Relaxed crystal structures

BaGa2As2 (P21/c), relaxed in r2SCAN:
{"group": "P2_1/c", "cell": {"a": 7.541, "b": 9.976, "c": 7.647, "beta": 115.37}, "sites": [["Ba", "4e", 0.083, 0.1043, 0.2808], ["Ga", "4e", 0.4383, 0.0151, 0.7598], ["Ga", "4e", 0.4466, 0.7112, 0.8676], ["As", "4e", 0.2395, 0.678, 0.0485], ["As", "4e", 0.2889, 0.1092, 0.9713]]}

LiGa3As2Te2 (P-4m2), relaxed in r2SCAN:
{"group": "P-4m2", "cell": {"a": 4.112, "c": 12.287}, "sites": [["Li", "1a", 0, 0, 0], ["Ga", "1d", 0, 0, 0.5], ["Ga", "2f", 0.5, 0.5, 0.2748], ["As", "2g", 0, 0.5, 0.3873], ["Te", "2g", 0, 0.5, 0.8567]]}

SrGa2As2 (P2/m), relaxed in r2SCAN:
{"group": "P2/m", "cell": {"a": 9.621, "b": 4.056, "c": 12.559, "beta": 95.84}, "sites": [["Sr", "1a", 0, 0, 0], ["Sr", "1g", 0.5, 0, 0.5], ["Sr", "2n", 0.2011, 0.5, 0.2758], ["Ga", "2m", 0.1077, 0, 0.5633], ["Ga", "2m", 0.4, 0, 0.0533], ["Ga", "2n", 0.196, 0.5, 0.8238], ["Ga", "2n", 0.3932, 0.5, 0.7198], ["As", "2m", 0.0522, 0, 0.7576], ["As", "2m", 0.4504, 0, 0.2536], ["As", "2n", 0.244, 0.5, 0.0236], ["As", "2n", 0.2594, 0.5, 0.5343]]}
